Relaxed point defects in Y3BiS6 (P21/m)

Each is one defect in a periodic cell, named by the atoms that it adds and removes. Nearby atoms may have rearranged, and its site needn't be the most stable one. Unless it was free, the lattice is the bulk crystal's, which may come from another functional.

Ca in place of one Bi atom (Bi5CaS36Y18, charge +1), loosely relaxed in r2SCAN:
60
Lattice="-11.1569 0 0.0016 3.6921 0 -10.7334 0 -12.0394 0" pbc="T T T"
S 2.333 -5.063 -10.06
S 2.256 -9.066 -10.043
Y -0.394 -1.064 -9.959
S 2.291 -1.082 -10.022
Y -0.42 -8.829 -9.878
Y -0.341 -4.911 -9.89
S -3.162 -8.912 -9.779
S -3.107 -4.995 -9.776
S -3.09 -0.938 -9.718
Y -7.406 -11.088 -8.941
Y -7.335 -7.09 -8.944
Y -7.3 -3.074 -8.915
S -0.608 -6.835 -8.052
S -0.606 -2.921 -8.035
S -5.929 -9.125 -7.787
S -5.884 -1.015 -7.752
S -5.853 -5.109 -7.74
S -0.878 -10.294 -7.568
Bi -3.332 -6.795 -7.629
Ca -3.762 -11.044 -7.502
Bi -3.347 -2.859 -7.323
S -8.74 -11.156 -6.58
S -8.667 -7.108 -6.584
S -8.637 -3.072 -6.565
S -1.991 -9.232 -6.144
S -2.315 -4.992 -5.789
S -2.255 -1.021 -5.751
Y -7.394 -9.14 -5.433
Y -0.037 -7.095 -5.366
Y -7.378 -5.092 -5.381
Y -0.073 -3.057 -5.339
Y -7.35 -1.061 -5.337
Y -0.02 -11.15 -5.154
S -5.113 -11.024 -4.968
S -5.014 -7.146 -5.022
S -5.09 -3.006 -5.035
S 1.236 -9.082 -4.073
S 1.217 -5.085 -4.143
S 1.272 -1.142 -4.049
Bi -3.962 -5.123 -3.519
Bi -3.928 -1.035 -3.534
Bi -4.32 -9.066 -3.172
S -1.6 -7.082 -3.06
S -1.584 -3.072 -2.97
S -1.594 -11.134 -2.906
S -6.891 -9.019 -2.724
S -6.771 -4.974 -2.743
S -6.758 -0.933 -2.676
Y -0.192 -9.083 -1.768
Y -0.145 -5.081 -1.805
Y -0.123 -1.083 -1.736
S -4.369 -6.96 -1.027
S -4.344 -2.958 -0.987
Y -7.134 -6.95 -0.928
Y -7.088 -2.948 -0.948
Y -7.102 -11.012 -0.835
S -4.362 -10.932 -0.813
S -9.811 -7.085 -0.677
S -9.802 -11.073 -0.638
S -9.765 -3.087 -0.644

Ca in place of one Bi atom (Bi15CaS96Y48, charge -1), relaxed in r2SCAN:
160
Lattice="-7.4648 8.0263 -10.7318 -7.4648 -8.0263 -10.7318 -14.849 8.0263 10.735" pbc="T T T"
Y -14.804 1.002 -19.677
S -13.332 -0.979 -18.489
S -16.132 1.003 -17.315
Y -14.828 -0.997 -16.114
Y -14.828 3.002 -16.114
S -12.544 1.002 -15.761
S -12.575 -3.01 -15.748
S -17.4 3.01 -14.875
Bi -11.483 -0.978 -14.193
Bi -11.485 2.98 -14.189
S -20.186 5.016 -13.723
S -14.254 -1.01 -13.455
S -14.255 3.013 -13.455
Y -18.755 3.01 -12.523
S -11.798 -3.029 -11.699
S -11.79 1.003 -11.703
S -22.95 5.019 -11.708
S -11.798 5.031 -11.699
Y -14.516 1.001 -11.641
Y -14.522 5.007 -11.627
S -17.228 1.003 -11.414
S -17.229 5.017 -11.414
S -8.837 -5.011 -10.054
S -8.837 -1.016 -10.059
S -19.994 3.006 -10.056
S -8.837 3.02 -10.059
S -19.994 7.015 -10.066
S -8.837 7.015 -10.053
Y -11.544 -5.015 -9.856
Y -11.542 -1.006 -9.876
Y -22.701 3.007 -9.863
Y -11.542 3.01 -9.875
Y -11.544 7.019 -9.856
S -14.274 -1.002 -9.766
S -14.274 3.006 -9.766
S -25.439 7.031 -9.773
Y -22.704 7.049 -9.831
S -14.277 7.022 -9.765
Y -7.321 1.002 -8.953
Y -18.479 9.027 -8.951
Y -7.292 -3.014 -8.944
Y -18.465 1.001 -8.95
Y -18.471 5.016 -8.948
Y -7.291 5.018 -8.943
S -22.925 9.027 -8.052
S -11.795 -3.005 -8.016
S -11.796 1.001 -8.024
S -22.939 5.008 -8.023
S -11.795 5.01 -8.016
S -11.798 9.028 -8.014
S -5.867 -5.042 -7.757
S -17.039 -1.006 -7.753
S -5.887 -0.991 -7.759
S -17.04 3.009 -7.752
S -5.887 2.995 -7.759
S -17.04 7.023 -7.754
Ca -25.837 9.026 -7.546
Bi -14.509 -3.007 -7.368
Bi -14.502 1.003 -7.375
Bi -14.509 5.012 -7.368
Bi -14.52 9.029 -7.363
Bi -25.631 5.065 -7.326
S -8.657 -3.02 -6.595
S -19.829 1.002 -6.601
S -8.676 1.003 -6.599
S -19.832 5.013 -6.598
S -8.656 5.026 -6.596
S -19.82 9.028 -6.595
S -13.49 -1.002 -5.738
S -13.49 3.006 -5.737
S -24.6 6.964 -5.733
S -13.493 7.02 -5.736
S -13.493 11.037 -5.735
S -24.601 11.091 -5.731
Y -18.543 -1.007 -5.401
Y -7.374 -1.002 -5.404
Y -18.542 3.009 -5.4
Y -7.374 3.008 -5.404
Y -18.544 7.02 -5.4
Y -22.428 9.028 -5.406
Y -18.544 11.036 -5.399
Y -11.223 -3.011 -5.345
Y -11.227 1.003 -5.349
Y -22.411 5.03 -5.33
Y -11.223 5.016 -5.345
Y -11.23 9.029 -5.341
S -16.272 -3.008 -5.01
S -5.111 -3.013 -5.015
S -16.272 1.001 -5.006
S -5.113 1.002 -5.007
S -16.272 5.011 -5.01
S -16.272 9.028 -5.004
S -21.11 7.041 -4.152
S -21.11 11.016 -4.152
S -9.934 -1.003 -4.148
S -21.096 3.008 -4.142
S -9.933 3.008 -4.147
S -9.935 7.021 -4.143
Bi -15.256 -1.004 -3.371
Bi -4.086 -1.013 -3.377
Bi -15.256 3.004 -3.37
Bi -4.085 3.018 -3.376
Bi -15.259 7.013 -3.373
Bi -15.26 11.041 -3.372
S -12.719 1.002 -2.992
S -12.721 5.016 -2.992
S -23.904 9.029 -3.013
S -12.72 9.029 -2.986
S -23.88 4.995 -2.95
S -23.88 13.062 -2.95
S -17.967 -1.012 -2.73
S -6.808 -1.003 -2.728
S -17.967 3.013 -2.729
S -6.808 3.006 -2.728
S -17.97 7.013 -2.729
S -17.97 11.041 -2.729
Y -11.292 -1.005 -1.794
Y -22.44 3.002 -1.785
Y -11.292 3.01 -1.794
Y -22.455 7.018 -1.794
Y -11.29 7.022 -1.791
Y -22.454 11.039 -1.794
S -15.486 1.001 -0.996
S -4.333 1.002 -0.975
S -15.485 5.008 -0.977
S -15.488 9.028 -0.989
Y -18.215 1 -0.898
Y -7.063 1.002 -0.885
Y -18.213 5.012 -0.87
Y -7.058 5.023 -0.895
Y -18.224 9.027 -0.89
Y -18.214 13.043 -0.87
S -20.916 1.002 -0.663
S -9.766 1.003 -0.686
S -20.92 5.02 -0.684
S -9.765 5.014 -0.682
S -20.935 9.029 -0.691
S -20.919 13.037 -0.685
S -12.528 3.014 0.666
S -12.53 7.023 0.675
Y -15.238 2.979 0.902
Y -15.237 7.02 0.869
S -17.974 2.996 0.958
S -6.813 3.009 0.967
S -17.962 7.033 0.954
S -17.963 11.022 0.953
Y -11.007 5.014 1.784
S -15.475 5.02 2.71
S -15.488 9.027 2.711
S -9.576 3.006 2.978
Bi -18.17 4.959 3.409
Bi -18.21 9.025 3.363
S -12.368 5.015 4.134
S -17.181 7.028 5.002
S -17.181 11.026 5.002
Y -14.946 4.999 5.401
Y -14.924 9.028 5.391
S -13.632 7.021 6.59
S -16.417 9.028 7.753
Y -14.975 7.029 8.946

Ca in place of one Bi atom (Bi5CaS36Y18, charge +1), relaxed in HSE06:
60
Lattice="-11.1569 0 0.0016 3.6921 0 -10.7334 0 -12.0394 0" pbc="T T T"
S 2.34 -5.062 -10.056
S 2.262 -9.064 -10.049
Y -0.404 -1.075 -9.974
S 2.291 -1.092 -10.023
Y -0.422 -8.821 -9.89
Y -0.342 -4.913 -9.894
S -3.156 -8.902 -9.79
S -3.101 -4.996 -9.777
S -3.094 -0.943 -9.72
Y -7.411 -11.089 -8.939
Y -7.328 -7.095 -8.945
Y -7.292 -3.075 -8.909
S -0.614 -6.832 -8.042
S -0.627 -2.921 -8.027
S -5.946 -9.132 -7.775
Bi -3.3 -6.763 -7.658
S -5.868 -5.115 -7.728
S -5.893 -1.012 -7.734
S -0.874 -10.289 -7.574
Ca -3.768 -11.035 -7.501
Bi -3.331 -2.855 -7.315
S -8.734 -11.157 -6.568
S -8.665 -7.107 -6.582
S -8.639 -3.076 -6.558
S -1.979 -9.221 -6.168
S -2.332 -4.988 -5.799
S -2.269 -1.031 -5.744
Y -7.404 -9.142 -5.438
Y -7.384 -5.097 -5.383
Y -0.029 -7.1 -5.349
Y -0.072 -3.065 -5.325
Y -7.359 -1.067 -5.337
Y -0.023 -11.138 -5.155
S -5.109 -11.022 -4.95
S -4.999 -7.143 -5.01
S -5.077 -3.004 -5.03
S 1.241 -9.083 -4.075
S 1.219 -5.087 -4.147
S 1.263 -1.138 -4.061
Bi -3.98 -5.129 -3.524
Bi -3.947 -1.037 -3.531
Bi -4.336 -9.064 -3.172
S -1.59 -7.078 -3.062
S -1.575 -3.077 -2.974
S -1.584 -11.142 -2.916
S -6.892 -9.018 -2.725
S -6.754 -4.971 -2.748
S -6.746 -0.936 -2.679
Y -0.194 -9.089 -1.773
Y -0.145 -5.081 -1.808
Y -0.127 -1.084 -1.741
S -4.373 -6.952 -1.027
S -4.352 -2.967 -0.98
Y -7.084 -2.944 -0.951
Y -7.126 -6.946 -0.928
Y -7.094 -11.013 -0.831
S -4.364 -10.934 -0.808
S -9.809 -7.089 -0.682
S -9.802 -11.074 -0.631
S -9.767 -3.086 -0.642

Ca in place of one Bi atom (Bi5CaS36Y18, charge -1), loosely relaxed in HSE06:
60
Lattice="-11.1569 0 0.0016 3.6921 0 -10.7334 0 -12.0394 0" pbc="T T T"
S 2.308 -9.019 -10.068
S 2.314 -1.013 -10.065
S 2.322 -5.016 -10.04
Y -0.398 -5.023 -9.862
S -3.135 -9.052 -9.778
Y -0.409 -9.069 -9.84
S -3.117 -5.022 -9.797
S -3.13 -0.991 -9.78
Y -0.403 -0.979 -9.844
Y -7.361 -11.033 -8.944
Y -7.313 -7.029 -8.935
Y -7.31 -3.007 -8.934
S -0.626 -11.046 -8.051
S -0.644 -7.028 -8.012
S -0.638 -3.016 -8.009
S -5.891 -9.055 -7.745
S -5.922 -5.019 -7.745
S -5.897 -0.975 -7.745
Ca -3.504 -11.045 -7.535
Bi -3.294 -7.057 -7.305
Bi -3.284 -2.983 -7.315
S -8.665 -11.032 -6.569
S -8.68 -7.03 -6.581
S -8.68 -2.991 -6.584
S -2.31 -8.959 -5.722
S -2.345 -5.016 -5.711
S -2.304 -1.076 -5.722
Y -0.122 -11.04 -5.399
Y -7.384 -9.025 -5.39
Y -7.406 -5.008 -5.412
Y -7.385 -0.997 -5.386
Y -0.111 -7.049 -5.317
Y -0.107 -2.996 -5.312
S -5.08 -11.043 -5.012
S -5.112 -7.024 -5.002
S -5.111 -3.018 -5.003
S 1.197 -9.056 -4.153
S 1.197 -0.983 -4.154
S 1.2 -5.023 -4.145
Bi -4.062 -9.053 -3.46
Bi -4.056 -0.994 -3.465
Bi -4.148 -5.023 -3.349
S -1.579 -11.038 -3.013
S -1.558 -7.008 -2.942
S -1.556 -3.028 -2.943
S -6.788 -9.026 -2.738
S -6.817 -5.025 -2.735
S -6.788 -1.014 -2.732
Y -0.139 -9.026 -1.79
Y -0.127 -5.019 -1.771
Y -0.138 -1.011 -1.79
S -4.341 -11.043 -0.979
S -4.342 -7.02 -0.954
S -4.342 -3.026 -0.958
Y -7.057 -11.038 -0.921
Y -7.052 -7.041 -0.873
Y -7.051 -3.007 -0.88
S -9.782 -11.038 -0.672
S -9.765 -7.032 -0.667
S -9.764 -3.005 -0.669

Ca in place of one Bi atom (Bi5CaS36Y18, atomic moments summing to 0.6 μB), relaxed in HSE06:
60
Lattice="-11.1569 0 0.0016 3.6921 0 -10.7334 0 -12.0394 0" pbc="T T T"
S 2.325 -8.998 -10.081
S 2.326 -1.04 -10.081
S 2.323 -5.018 -10.046
Y -0.363 -9.013 -9.905
Y -0.391 -5.023 -9.859
Y -0.361 -1.035 -9.908
S -3.111 -5.019 -9.772
S -3.078 -9.086 -9.722
S -3.075 -0.954 -9.717
Y -7.372 -11.038 -9.005
Y -7.303 -7.015 -8.925
Y -7.303 -3.023 -8.924
S -0.204 -11.045 -7.998
S -0.635 -7.032 -8.012
S -0.63 -3.013 -8.013
S -5.933 -9.087 -7.741
S -5.917 -5.019 -7.725
S -5.934 -0.95 -7.74
Ca -3.736 -11.041 -7.486
Bi -3.268 -2.987 -7.351
Bi -3.276 -7.053 -7.345
S -8.792 -11.034 -6.687
S -8.69 -7.032 -6.578
S -8.69 -2.995 -6.578
S -2.327 -9.011 -5.765
S -2.322 -1.028 -5.764
S -2.349 -5.019 -5.731
Y -7.431 -9.031 -5.389
Y -7.416 -5.013 -5.397
Y -7.43 -0.993 -5.387
Y -0.212 -11.044 -5.275
Y -0.11 -7.048 -5.314
Y -0.108 -2.997 -5.313
S -5.168 -11.043 -4.992
S -5.12 -7.036 -5.012
S -5.121 -3.009 -5.016
S 1.192 -9.07 -4.154
S 1.195 -0.975 -4.152
S 1.197 -5.023 -4.148
Bi -4.085 -9.035 -3.469
Bi -4.082 -1.014 -3.474
Bi -4.156 -5.023 -3.374
S -1.569 -7.02 -2.957
S -1.568 -3.019 -2.959
S -1.612 -11.04 -2.946
S -6.8 -9.014 -2.723
S -6.813 -5.023 -2.714
S -6.801 -1.027 -2.721
Y -0.135 -9.022 -1.793
Y -0.138 -5.02 -1.784
Y -0.133 -1.019 -1.793
S -4.336 -11.042 -0.955
S -4.342 -7.014 -0.97
S -4.342 -3.033 -0.972
Y -7.039 -11.039 -0.904
Y -7.061 -7.037 -0.855
Y -7.06 -3.004 -0.861
S -9.767 -11.04 -0.684
S -9.765 -7.032 -0.661
S -9.764 -3.008 -0.66
